Relaxed structures: P63/mmc Mg(0001) on Pnma TiSi(001)

8 cells of Mg(0001) on 3 of TiSi(001), with [11-20] along [100]; the film is strained by +3.4% and +0.0% in the plane and −0.8% along its normal. The learned potential PET-MAD placed the film on the substrate, for up to three pairs of terminations. DFT then relaxed up to 6 Å on each side of the interface, with the rest of the substrate held and the rest of the film rigid, and the same atoms of each slab alone.

The interface (Mg40Si30Ti30), relaxed in r2SCAN+rVV10:
100
Lattice="0 6.4998 0 -10.8808 0 0 0 0 38.4" pbc="T T F"
Si -8.162 0.216 7.43
Si -4.535 0.216 7.43
Si -0.908 0.216 7.43
Ti -9.977 1.908 7.528
Ti -6.35 1.908 7.528
Ti -2.723 1.908 7.528
Si -8.163 3.554 8.355
Si -4.536 3.554 8.355
Si -0.909 3.554 8.355
Ti -9.976 5.382 8.59
Ti -6.349 5.382 8.59
Ti -2.722 5.382 8.59
Ti -8.162 1.163 9.878
Ti -4.535 1.163 9.878
Ti -0.908 1.163 9.878
Si -9.975 2.981 9.912
Si -6.348 2.981 9.912
Si -2.721 2.981 9.912
Ti -8.161 4.403 11.037
Ti -4.534 4.403 11.037
Ti -0.907 4.403 11.037
Si -9.975 6.213 10.989
Si -6.348 6.213 10.989
Si -2.721 6.213 10.989
Ti -9.974 2.107 12.325
Ti -6.347 2.107 12.325
Ti -2.72 2.107 12.325
Si -8.161 0.286 12.408
Si -4.534 0.286 12.408
Si -0.907 0.286 12.408
Si -8.161 3.536 13.458
Si -4.534 3.536 13.458
Si -0.907 3.536 13.458
Ti -9.976 5.346 13.521
Ti -6.345 5.346 13.526
Ti -2.72 5.349 13.541
Ti -4.525 1.146 14.835
Ti -0.922 1.146 14.827
Ti -8.157 1.151 14.806
Si -9.978 2.962 14.898
Si -6.343 2.965 14.899
Si -2.723 2.966 14.915
Si -9.985 6.218 15.914
Si -6.333 6.216 15.927
Ti -8.161 4.409 16.001
Ti -0.914 4.389 16.048
Si -2.727 6.207 15.964
Ti -4.532 4.387 16.062
Si -8.158 0.28 17.346
Ti -9.963 2.112 17.295
Ti -6.358 2.12 17.297
Ti -2.723 2.13 17.339
Si -4.532 0.275 17.449
Si -0.913 0.27 17.415
Ti -9.925 5.297 18.368
Ti -6.407 5.295 18.398
Si -8.165 3.482 18.468
Si -0.854 3.469 18.527
Ti -2.709 5.255 18.483
Si -4.587 3.474 18.557
Mg -8.243 1.148 19.891
Mg -5.192 1.143 20.031
Mg -0.367 1.099 19.974
Mg -2.715 2.924 20.566
Mg -8.215 4.804 20.837
Mg -0.303 4.65 20.878
Mg -5.231 4.564 20.972
Mg -2.787 6.3 21.172
Mg -7.075 0.988 22.984
Mg -9.741 2.751 23.062
Mg -4.361 2.567 23.222
Mg -1.526 1.219 23.339
Mg -9.803 6.011 23.262
Mg -1.746 4.363 23.424
Mg -7.04 4.232 23.463
Mg -4.432 5.953 23.54
Mg -10.678 1.084 25.897
Mg -5.238 1.084 25.897
Mg -7.958 2.709 25.897
Mg -2.517 2.709 25.897
Mg -10.678 4.334 25.897
Mg -5.238 4.334 25.897
Mg -7.958 5.959 25.897
Mg -2.517 5.959 25.897
Mg -7.097 1.081 28.472
Mg -1.657 1.081 28.472
Mg -9.817 2.705 28.472
Mg -4.377 2.705 28.472
Mg -7.097 4.33 28.472
Mg -1.657 4.33 28.472
Mg -9.817 5.955 28.472
Mg -4.377 5.955 28.472
Mg -10.678 1.084 31.065
Mg -5.238 1.084 31.065
Mg -7.958 2.709 31.065
Mg -2.518 2.709 31.065
Mg -10.678 4.334 31.065
Mg -5.238 4.334 31.065
Mg -7.958 5.959 31.065
Mg -2.518 5.959 31.065

The strained slab of P63/mmc Mg(0001) alone (Mg40), relaxed in r2SCAN+rVV10:
40
Lattice="0 6.4998 0 -10.8808 0 0 0 0 24" pbc="T T F"
Mg -10.671 1.045 6.835
Mg -5.229 1.043 6.835
Mg -7.951 2.671 6.839
Mg -2.511 2.672 6.833
Mg -10.671 4.297 6.835
Mg -5.232 4.296 6.838
Mg -7.952 5.92 6.835
Mg -2.513 5.922 6.832
Mg -7.104 1.045 9.425
Mg -1.664 1.046 9.427
Mg -9.826 2.67 9.429
Mg -4.384 2.67 9.428
Mg -7.105 4.294 9.43
Mg -1.663 4.297 9.427
Mg -9.824 5.92 9.429
Mg -4.384 5.92 9.431
Mg -10.668 1.046 12
Mg -5.228 1.046 12
Mg -7.948 2.671 12
Mg -2.507 2.671 12
Mg -10.668 4.296 12
Mg -5.228 4.296 12
Mg -7.948 5.921 12
Mg -2.507 5.921 12
Mg -7.087 1.042 14.575
Mg -1.647 1.042 14.575
Mg -9.807 2.667 14.575
Mg -4.367 2.667 14.575
Mg -7.087 4.292 14.575
Mg -1.647 4.292 14.575
Mg -9.807 5.917 14.575
Mg -4.367 5.917 14.575
Mg -10.668 1.045 17.168
Mg -5.228 1.045 17.168
Mg -7.948 2.67 17.168
Mg -2.508 2.67 17.168
Mg -10.668 4.295 17.168
Mg -5.228 4.295 17.168
Mg -7.948 5.92 17.168
Mg -2.508 5.92 17.168
